Relaxed structures: R-3 BaSnF6(10-10) on P21/c TaON(100)

1 cell of BaSnF6(10-10) on 2 of TaON(100), with [0001] along [011]; the film is strained by +0.0% and −2.8% in the plane and +1.2% along its normal. The learned potential PET-MAD placed the film on the substrate, for up to three pairs of terminations. DFT then relaxed up to 6 Å on each side of the interface, with the rest of the substrate held and the rest of the film rigid, and the same atoms of each slab alone.

The interface (9 Ba, 54 F, 32 N, 32 O, 9 Sn and 32 Ta atoms), relaxed in r2SCAN+rVV10:
168
Lattice="5.0313 5.1739 0 -5.0313 5.1739 0 0 0 53.76" pbc="T T F"
O 1.349 2.797 7.055
O -3.862 5.383 7.056
O 1.169 5.383 7.056
O 1.348 7.971 7.055
Ta 0.358 3.987 8.201
Ta -2.874 6.575 8.197
Ta 2.157 6.575 8.197
Ta 0.358 9.161 8.201
N -1.252 2.757 8.791
N -1.264 5.346 8.788
N 3.767 5.346 8.788
N -1.252 7.931 8.791
N 1.22 2.645 9.543
N -3.737 5.233 9.542
N 1.295 5.233 9.542
N 1.22 7.819 9.543
Ta -0.277 1.399 10.157
Ta -2.238 3.986 10.155
Ta 2.793 3.986 10.155
Ta -0.277 6.573 10.157
O -1.636 2.288 11.283
O -0.88 4.875 11.282
O 4.152 4.875 11.282
O -1.636 7.462 11.283
O 0.858 1.373 11.936
O -3.372 3.96 11.935
O 1.659 3.96 11.935
O 0.857 6.547 11.936
Ta 0.225 4.829 13.04
Ta -2.74 7.416 13.04
Ta 2.291 7.416 13.04
Ta 0.225 10.003 13.04
N -1.226 3.582 13.771
N -1.29 6.169 13.771
N 3.742 6.169 13.771
N -1.226 8.756 13.771
N 1.226 3.473 14.33
N -3.742 6.06 14.33
N 1.29 6.06 14.33
N 1.226 8.647 14.33
Ta -0.225 2.226 15.062
Ta -2.291 4.813 15.062
Ta 2.74 4.813 15.062
Ta -0.225 7.4 15.062
O -1.652 3.083 16.186
O -0.864 5.67 16.186
O 4.168 5.67 16.186
O -1.652 8.257 16.186
O 0.864 2.208 16.804
O -3.379 4.795 16.804
O 1.652 4.795 16.804
O 0.864 7.382 16.804
Ta 0.225 0.478 17.928
Ta -2.74 3.065 17.928
Ta 2.291 3.065 17.928
Ta 0.225 5.652 17.928
N -1.29 1.818 18.659
N -1.226 4.405 18.659
N 3.805 4.405 18.659
N -1.29 6.992 18.659
N 1.29 1.709 19.218
N -3.805 4.296 19.218
N 1.226 4.296 19.218
N 1.29 6.883 19.218
Ta -0.225 3.049 19.95
Ta -2.291 5.636 19.95
Ta 2.74 5.636 19.95
Ta -0.225 8.223 19.95
O -0.866 1.322 21.075
O -1.64 3.909 21.093
O 3.368 3.906 21.054
O -0.863 6.5 21.069
O 0.859 3.016 21.7
O -3.377 5.611 21.714
O 1.642 5.611 21.675
O 0.888 8.206 21.68
Ta 0.221 1.293 22.825
Ta 2.266 3.898 22.792
Ta 0.266 6.5 22.808
Ta -2.752 3.892 22.854
N 3.793 5.211 23.459
N -1.297 7.822 23.459
N -1.263 2.629 23.61
N -1.195 5.234 23.566
N 1.259 5.142 24.107
N 1.255 7.74 24.102
N 1.259 2.557 24.162
N -3.787 5.156 24.162
Ta -2.222 6.552 24.755
Ta -0.316 9.102 24.828
Ta -0.222 3.895 24.864
Ta 2.764 6.421 24.873
O 3.783 5.161 25.953
O -1.263 7.675 25.972
O -1.441 2.646 26.116
O -1.513 5.12 26.074
F 1.549 6.442 26.45
F 0.791 3.877 26.517
F 0.89 9.049 26.608
Sn -2.322 3.852 27.458
Ba -0.166 6.459 28.198
F -2.776 5.61 28.354
F -0.785 3.856 28.739
F 4.503 5.666 28.692
F 1.762 8.083 28.894
F 1.766 4.815 29.11
F -1.446 8.199 29.665
Ba 0.954 2.266 30.074
Sn 3.429 4.951 30.14
F 3.322 6.838 30.71
F 0.481 6.422 30.872
F -2.235 5.695 31.138
F 0.107 10.051 31.155
F 2.376 4.308 31.673
F -0.478 3.873 31.859
Sn -0.672 5.779 32.335
Ba 1.847 8.367 32.314
F -0.859 7.699 32.734
F 1.333 2.004 32.953
F 3.597 6.538 33.311
F 0.935 5.834 33.456
F -1.831 5.198 33.814
F 0.329 9.854 34.068
Sn 0.171 1.444 34.452
Ba 2.687 4.032 34.454
F 0.008 3.381 34.836
F 2.172 8.04 35.091
F -0.596 7.401 35.449
F -3.257 6.696 35.594
F 4.039 6.06 35.952
F 1.167 5.542 36.206
Ba -1.506 4.895 36.592
Sn 1.009 7.48 36.59
F 0.846 9.418 36.974
F 3.01 3.728 37.228
F 0.243 3.089 37.586
F 2.613 7.559 37.732
F -0.154 6.923 38.089
F -3.025 6.405 38.343
Sn 1.848 3.168 38.727
Ba 4.364 5.757 38.729
F 1.685 5.106 39.111
F -1.182 4.591 39.366
F 1.082 9.125 39.724
F -1.58 8.421 39.87
F 0.685 2.611 40.227
F 2.845 7.267 40.481
Sn -2.345 4.028 40.854
Ba 0.179 6.592 40.91
F -2.526 5.955 41.259
F 4.691 5.499 41.597
F 1.977 4.793 41.845
F -0.755 4.11 42.011
F 1.536 8.648 42.364
F -1.246 8.14 42.615
Ba 1.042 2.324 42.998
Sn 3.528 4.873 43.072
F 3.331 6.801 43.516
F 0.486 6.256 43.662
F -2.242 5.715 44.145
F 0.091 10.214 44.242
F 2.319 4.223 44.446
F -0.427 3.785 44.806
Ba 1.829 8.37 45.056
Sn -0.575 5.73 45.273
F -0.752 7.673 45.571
F 1.081 5.986 46.295
F -1.792 5.03 46.651

The strained slab of R-3 BaSnF6(10-10) alone (9 Ba, 54 F and 9 Sn atoms), relaxed in r2SCAN+rVV10:
72
Lattice="5.0313 5.1739 0 -5.0313 5.1739 0 0 0 33.6" pbc="T T F"
F -1.221 4.732 6.778
F 0.946 8.964 7.133
F 2.784 7.275 7.846
Sn -2.434 4.035 8.158
Ba 0.187 6.571 8.346
F -2.589 5.975 8.618
F -0.301 0.365 8.964
F 1.923 4.743 9.165
F -0.768 4.055 9.277
F 1.53 8.672 9.753
F -1.322 8.145 9.877
Sn 3.518 4.895 10.335
Ba 0.974 2.27 10.415
F 3.262 6.799 10.789
F 0.471 6.293 11.028
F -2.265 5.645 11.392
F 0.037 10.146 11.559
F 2.355 4.272 11.803
F -0.488 3.81 12.146
Sn -0.671 5.735 12.54
Ba 1.831 8.347 12.497
F -0.857 7.666 12.893
F 1.333 1.991 13.166
F 3.597 6.525 13.524
F 0.936 5.821 13.67
F -1.83 5.185 14.027
F 0.329 9.841 14.281
Sn 0.171 1.431 14.665
Ba 2.687 4.02 14.667
F 0.008 3.368 15.049
F 2.172 8.027 15.304
F -0.595 7.388 15.662
F -3.257 6.684 15.807
F 4.04 6.047 16.165
F 1.168 5.53 16.419
Ba -1.506 4.882 16.805
Sn 1.009 7.467 16.803
F 0.847 9.405 17.187
F 3.011 3.716 17.442
F 0.243 3.076 17.799
F 2.613 7.546 17.945
F -0.153 6.91 18.302
F -3.025 6.392 18.556
Sn 1.848 3.156 18.941
Ba 4.364 5.744 18.942
F 1.685 5.093 19.324
F -1.182 4.578 19.579
F 1.082 9.112 19.937
F -1.58 8.408 20.083
F 0.685 2.598 20.44
F 2.845 7.254 20.694
Sn -2.344 4.015 21.067
Ba 0.18 6.579 21.123
F -2.526 5.942 21.472
F 4.692 5.486 21.811
F 1.977 4.78 22.058
F -0.755 4.097 22.224
F 1.536 8.635 22.577
F -1.246 8.127 22.828
Ba 1.042 2.312 23.211
Sn 3.528 4.861 23.285
F 3.332 6.788 23.729
F 0.486 6.243 23.875
F -2.241 5.702 24.358
F 0.092 10.201 24.455
F 2.319 4.21 24.659
F -0.427 3.773 25.019
Ba 1.829 8.357 25.269
Sn -0.575 5.717 25.486
F -0.752 7.66 25.784
F 1.081 5.973 26.509
F -1.792 5.017 26.864
